Relaxed crystal structures

LaZn5 (P6/mmm), relaxed in PBE:
{"group": "P6/mmm", "cell": {"a": 5.47, "c": 4.268}, "sites": [["La", "1a", 0, 0, 0], ["Zn", "2c", "1/3", "2/3", 0], ["Zn", "3g", 0.5, 0, 0.5]]}

LaNi2Zn3 (P6/mmm), relaxed in PBE:
{"group": "P6/mmm", "cell": {"a": 5.312, "c": 4.08}, "sites": [["La", "1a", 0, 0, 0], ["Ni", "2c", "1/3", "2/3", 0], ["Zn", "3g", 0.5, 0, 0.5]]}

La2NiZn3 (Cm), relaxed in PBE:
{"group": "Im", "cell": {"a": 7.267, "b": 4.509, "c": 7.832, "beta": 85.9}, "sites": [["La", "2a", 0.25, 0, 0.543], ["La", "2a", 0.7539, 0, 0.4484], ["Ni", "2a", 0.0363, 0, 0.1553], ["Zn", "2a", 0.4248, 0, 0.1672], ["Zn", "2a", 0.561, 0, 0.8193], ["Zn", "2a", 0.9486, 0, 0.8405]]}

LaYNiZn3 (Cm), relaxed in PBE:
{"group": "Im", "cell": {"a": 7.161, "b": 4.42, "c": 7.705, "beta": 88.35}, "sites": [["La", "2a", 0.25, 0, 0.543], ["Y", "2a", 0.745, 0, 0.4653], ["Ni", "2a", 0.0359, 0, 0.158], ["Zn", "2a", 0.4286, 0, 0.165], ["Zn", "2a", 0.5451, 0, 0.8261], ["Zn", "2a", 0.9562, 0, 0.8381]]}

LaNiZn2 (Cmcm), relaxed in PBE:
{"group": "Cmcm", "cell": {"a": 4.131, "b": 9.774, "c": 7.462}, "sites": [["La", "4c", 0, 0.4427, 0.25], ["Ni", "4c", 0, 0.716, 0.25], ["Zn", "8f", 0, 0.1589, 0.0546]]}

LaCoZn2 (Cmcm), relaxed in PBE:
{"group": "Cmcm", "cell": {"a": 4.116, "b": 9.734, "c": 7.439}, "sites": [["La", "4c", 0, 0.4511, 0.25], ["Co", "4c", 0, 0.7017, 0.25], ["Zn", "8f", 0, 0.1653, 0.0516]]}

LaCuZn2 (Cmcm), relaxed in PBE:
{"group": "Cmcm", "cell": {"a": 4.428, "b": 9.927, "c": 7.094}, "sites": [["La", "4c", 0, 0.4258, 0.25], ["Cu", "4c", 0, 0.7165, 0.25], ["Zn", "8f", 0, 0.1405, 0.0606]]}

La2NiCuZn4 (Amm2), relaxed in PBE:
{"group": "Amm2", "cell": {"a": 7.35, "b": 4.243, "c": 9.833}, "sites": [["La", "2a", 0, 0, 0.44], ["La", "2b", 0.5, 0, 0.5642], ["Ni", "2a", 0, 0, 0.714], ["Cu", "2b", 0.5, 0, 0.2777], ["Zn", "4c", 0.1894, 0, 0.1533], ["Zn", "4c", 0.303, 0, 0.8468]]}

LaZn3 (Cmcm), relaxed in PBE:
{"group": "Cmcm", "cell": {"a": 4.683, "b": 10.546, "c": 6.665}, "sites": [["La", "4c", 0, 0.3992, 0.25], ["Zn", "4c", 0, 0.7025, 0.25], ["Zn", "8f", 0, 0.1188, 0.0599]]}

La2NiZn5 (Amm2), relaxed in PBE:
{"group": "Amm2", "cell": {"a": 7.07, "b": 4.44, "c": 9.98}, "sites": [["La", "2a", 0, 0, 0.435], ["La", "2b", 0.5, 0, 0.5832], ["Ni", "2a", 0, 0, 0.7133], ["Zn", "2b", 0.5, 0, 0.2879], ["Zn", "4c", 0.1842, 0, 0.1453], ["Zn", "4c", 0.3046, 0, 0.8652]]}

La2NiZn5 (P21/m), relaxed in PBE:
{"group": "P2_1/m", "cell": {"a": 5.384, "b": 7.108, "c": 8.407, "beta": 103.15}, "sites": [["La", "2e", 0.6254, 0.25, 0.7718], ["La", "2e", 0.1555, 0.25, 0.3016], ["Ni", "2e", 0.0607, 0.25, 0.6556], ["Zn", "2e", 0.5865, 0.25, 0.1317], ["Zn", "4f", 0.1884, 0.0629, 0.9301], ["Zn", "4f", 0.7349, 0.0604, 0.4328]]}

La2CuZn5 (Amm2), relaxed in PBE:
{"group": "Amm2", "cell": {"a": 6.842, "b": 4.586, "c": 10.192}, "sites": [["La", "2a", 0, 0, 0.415], ["La", "2b", 0.5, 0, 0.5926], ["Cu", "2a", 0, 0, 0.7109], ["Zn", "2b", 0.5, 0, 0.293], ["Zn", "4c", 0.1873, 0, 0.1308], ["Zn", "4c", 0.3092, 0, 0.8757]]}

La2Zn17 (R-3m), relaxed in PBE:
{"group": "R-3m", "cell": {"a": 9.124, "c": 13.351}, "sites": [["La", "6c", 0, 0, 0.3362], ["Zn", "6c", 0, 0, 0.0982], ["Zn", "9d", 0.5, 0, 0.5], ["Zn", "18f", 0.2905, 0, 0], ["Zn", "18h", 0.4968, 0.5032, 0.1543]]}
